Relaxed crystal structures

V2AlN (P63/mmc), relaxed in PBEsol:
{"group": "P6_3/mmc", "cell": {"a": 2.848, "c": 12.992}, "sites": [["V", "4f", "1/3", "2/3", 0.5843], ["Al", "2c", "1/3", "2/3", 0.25], ["N", "2a", 0, 0, 0]]}
